Relaxed surfaces of LaPrSn6 (Amm2)

Miller indices refer to the conventional cell with roughly a = 4.5 Å, b = 4.6 Å, c = 23.9 Å. A slab's termination, or an adsorbate's site, needn't be the most stable one. Unless it was free, the lattice is the bulk crystal's, which may come from another functional.

A (113) slab (3 La, 3 Pr and 18 Sn atoms), relaxed in RPBE with the first 13 atoms held:
24
Lattice="6.4295 0 0 1.4952 12.6429 0 0 0 22.7053" pbc="T T F"
Sn 1.729 10.994 6.618
Sn 1.689 2.183 6.668
Sn 5.021 2.214 6.68
La 4.91 11.895 7.057
Pr 3.261 7.945 7.277
Sn 6.471 8.731 7.383
Sn 1.751 4.92 7.707
Sn 4.898 4.939 7.777
Sn 1.794 1.012 9.547
Sn 5.009 0.998 9.541
Sn 4.934 9.841 9.712
Pr 6.579 6.633 10.127
La 1.72 10.686 10.06
Sn 3.356 7.389 10.449
Sn 1.839 3.75 10.607
Sn 5.031 3.714 10.676
Sn 3.368 12.442 12.43
Sn 6.515 12.431 12.475
Sn 1.776 8.501 12.754
La 5.004 9.36 12.937
Pr 3.374 5.414 13.088
Sn 1.719 2.545 13.485
Sn 5.066 2.516 13.547
Sn 6.574 6.195 13.563

A (113) slab with H added as an adsorbate (1 H, 3 La, 3 Pr and 18 Sn atoms), relaxed in RPBE with the first 13 atoms held:
25
Lattice="6.4295 0 0 1.4952 12.6429 0 0 0 22.7053" pbc="T T F"
Sn 6.584 6.186 6.645
Sn 1.753 2.524 6.667
Sn 5.097 2.524 6.668
Pr 3.383 5.411 7.123
La 5.014 9.356 7.269
Sn 1.786 8.496 7.454
Sn 6.519 12.436 7.73
Sn 3.377 12.437 7.774
Sn 1.794 3.721 9.541
Sn 5.009 3.704 9.548
Sn 3.364 7.399 9.762
Pr 6.579 6.633 10.078
La 1.72 10.686 10.145
Sn 4.955 9.858 10.504
Sn 4.978 0.964 10.643
Sn 1.831 1.017 10.653
Sn 4.857 4.937 12.423
Sn 1.704 4.936 12.527
Sn 6.471 8.752 12.835
Pr 3.259 7.962 12.921
La 4.759 11.856 13.189
Sn 1.614 2.181 13.539
Sn 4.938 2.213 13.503
Sn 1.62 11.207 13.538
H 3.205 10.067 14.123

A (113) slab with H added as an adsorbate (1 H, 3 La, 3 Pr and 18 Sn atoms), relaxed in RPBE with the first 13 atoms held:
25
Lattice="6.4295 0 0 1.4952 12.6429 0 0 0 22.7053" pbc="T T F"
Sn 1.729 10.994 6.618
Sn 1.689 2.183 6.668
Sn 5.021 2.214 6.68
La 4.91 11.895 7.057
Pr 3.261 7.945 7.277
Sn 6.471 8.731 7.383
Sn 1.751 4.92 7.707
Sn 4.898 4.939 7.777
Sn 1.794 1.012 9.547
Sn 5.009 0.998 9.541
Sn 4.934 9.841 9.712
Pr 6.579 6.633 10.127
La 1.72 10.686 10.06
Sn 3.35 7.395 10.463
Sn 1.854 3.77 10.595
Sn 5.02 3.686 10.658
Sn 3.421 12.443 12.413
Sn 6.582 12.422 12.527
Sn 1.774 8.48 12.764
La 4.994 9.349 12.943
Pr 3.546 5.463 13.117
Sn 1.841 2.528 13.47
Sn 6.68 5.99 13.491
Sn 5.183 2.531 13.561
H 5.005 7.181 14.019

A (113) slab with H added as an adsorbate (1 H, 3 La, 3 Pr and 18 Sn atoms), relaxed in RPBE with the first 13 atoms held:
25
Lattice="6.4295 0 0 1.4952 12.6429 0 0 0 22.7053" pbc="T T F"
Sn 6.584 6.186 6.645
Sn 1.753 2.524 6.667
Sn 5.097 2.524 6.668
Pr 3.383 5.411 7.123
La 5.014 9.356 7.269
Sn 1.786 8.496 7.454
Sn 6.519 12.436 7.73
Sn 3.377 12.437 7.774
Sn 1.794 3.721 9.541
Sn 5.009 3.704 9.548
Sn 3.364 7.399 9.762
Pr 6.579 6.633 10.078
La 1.72 10.686 10.145
Sn 4.931 9.891 10.446
Sn 4.876 0.967 10.504
Sn 1.812 1.025 10.659
Sn 4.799 4.972 12.375
Sn 1.734 4.924 12.488
Sn 6.383 8.696 12.782
Pr 3.218 7.885 12.907
La 4.839 11.807 13.113
Sn 6.229 0.872 13.311
Sn 2.439 2.323 13.514
H 5.073 3.611 13.486
Sn 1.793 10.679 13.828

A (113) slab with CO added as an adsorbate (1 C, 3 La, 1 O, 3 Pr and 18 Sn atoms), relaxed in RPBE with the first 13 atoms held:
26
Lattice="6.4295 0 0 1.4952 12.6429 0 0 0 22.7053" pbc="T T F"
Sn 1.729 10.994 6.618
Sn 1.689 2.183 6.668
Sn 5.021 2.214 6.68
La 4.91 11.895 7.057
Pr 3.261 7.945 7.277
Sn 6.471 8.731 7.383
Sn 1.751 4.92 7.707
Sn 4.898 4.939 7.777
Sn 1.794 1.012 9.547
Sn 5.009 0.998 9.541
Sn 4.934 9.841 9.712
Pr 6.579 6.633 10.127
La 1.72 10.686 10.06
Sn 3.353 7.396 10.457
Sn 1.817 3.745 10.615
Sn 5.001 3.704 10.665
Sn 3.409 12.47 12.421
Sn 6.552 12.472 12.48
Sn 1.744 8.512 12.724
Pr 3.425 5.463 13.148
La 4.949 9.323 13.065
Sn 1.786 2.555 13.516
Sn 6.608 6.167 13.506
Sn 5.13 2.558 13.558
C 4.139 7.676 14.861
O 3.671 6.918 15.647

A (113) slab with CO added as an adsorbate (1 C, 3 La, 1 O, 3 Pr and 18 Sn atoms), relaxed in RPBE with the first 13 atoms held:
26
Lattice="6.4295 0 0 1.4952 12.6429 0 0 0 22.7053" pbc="T T F"
Sn 6.584 6.186 6.645
Sn 1.753 2.524 6.667
Sn 5.097 2.524 6.668
Pr 3.383 5.411 7.123
La 5.014 9.356 7.269
Sn 1.786 8.496 7.454
Sn 6.519 12.436 7.73
Sn 3.377 12.437 7.774
Sn 1.794 3.721 9.541
Sn 5.009 3.704 9.548
Sn 3.364 7.399 9.762
Pr 6.579 6.633 10.078
La 1.72 10.686 10.145
Sn 4.943 9.863 10.494
Sn 1.888 0.995 10.635
Sn 5.039 0.993 10.684
Sn 4.857 4.918 12.417
Sn 1.709 4.879 12.5
Sn 6.514 8.716 12.768
Pr 3.312 7.967 13.052
La 4.867 11.834 13.24
Sn 1.594 2.127 13.511
Sn 1.69 11.025 13.543
Sn 4.923 2.219 13.555
C 4.118 9.514 14.898
O 4.591 10.271 15.681

A (113) slab with CO added as an adsorbate (1 C, 3 La, 1 O, 3 Pr and 18 Sn atoms), relaxed in RPBE with the first 13 atoms held:
26
Lattice="6.4295 0 0 1.4952 12.6429 0 0 0 22.7053" pbc="T T F"
Sn 1.729 10.994 6.618
Sn 1.689 2.183 6.668
Sn 5.021 2.214 6.68
La 4.91 11.895 7.057
Pr 3.261 7.945 7.277
Sn 6.471 8.731 7.383
Sn 1.751 4.92 7.707
Sn 4.898 4.939 7.777
Sn 1.794 1.012 9.547
Sn 5.009 0.998 9.541
Sn 4.934 9.841 9.712
Pr 6.579 6.633 10.127
La 1.72 10.686 10.06
Sn 3.357 7.397 10.45
Sn 1.79 3.74 10.618
Sn 4.98 3.709 10.659
Sn 3.431 12.467 12.418
Sn 6.568 12.454 12.485
Sn 1.723 8.489 12.698
La 4.937 9.366 13.059
Pr 3.477 5.506 13.176
Sn 1.814 2.552 13.532
Sn 6.656 6.039 13.497
Sn 5.156 2.55 13.56
C 4.117 7.291 14.86
O 4.443 8.282 15.455

A (113) slab with CO added as an adsorbate (1 C, 3 La, 1 O, 3 Pr and 18 Sn atoms), relaxed in RPBE with the first 13 atoms held:
26
Lattice="6.4295 0 0 1.4952 12.6429 0 0 0 22.7053" pbc="T T F"
Sn 1.729 10.994 6.618
Sn 1.689 2.183 6.668
Sn 5.021 2.214 6.68
La 4.91 11.895 7.057
Pr 3.261 7.945 7.277
Sn 6.471 8.731 7.383
Sn 1.751 4.92 7.707
Sn 4.898 4.939 7.777
Sn 1.794 1.012 9.547
Sn 5.009 0.998 9.541
Sn 4.934 9.841 9.712
Pr 6.579 6.633 10.127
La 1.72 10.686 10.06
Sn 3.363 7.383 10.431
Sn 1.906 3.739 10.518
Sn 4.915 3.706 10.57
Sn 3.359 12.516 12.517
Sn 6.567 12.528 12.519
Sn 1.841 8.571 12.723
La 4.989 9.472 13.005
Sn 6.7 3.638 13.109
Pr 3.394 5.495 13.056
Sn 3.488 2.173 13.432
Sn 6.473 6.539 13.742
C 3.341 10.315 14.901
O 2.695 10.627 15.811

A (113) slab (3 La, 3 Pr and 18 Sn atoms), relaxed in RPBE with the first 13 atoms held:
24
Lattice="6.4295 0 0 1.4952 12.6429 0 0 0 22.7053" pbc="T T F"
Sn 1.729 10.994 6.618
Sn 1.689 2.183 6.668
Sn 5.021 2.214 6.68
La 4.91 11.895 7.057
Pr 3.261 7.945 7.277
Sn 6.471 8.731 7.383
Sn 1.751 4.92 7.707
Sn 4.898 4.939 7.777
Sn 1.794 1.012 9.547
Sn 5.009 0.998 9.541
Sn 4.934 9.841 9.712
Pr 6.579 6.633 10.127
La 1.72 10.686 10.06
Sn 3.354 7.379 10.423
Sn 1.895 3.741 10.518
Sn 4.906 3.702 10.575
Sn 3.377 12.501 12.482
Sn 6.58 12.504 12.54
Sn 1.85 8.569 12.741
La 5.035 9.447 12.94
Sn 6.688 3.63 13.12
Pr 3.384 5.494 13.054
Sn 3.486 2.158 13.423
Sn 6.456 6.539 13.727
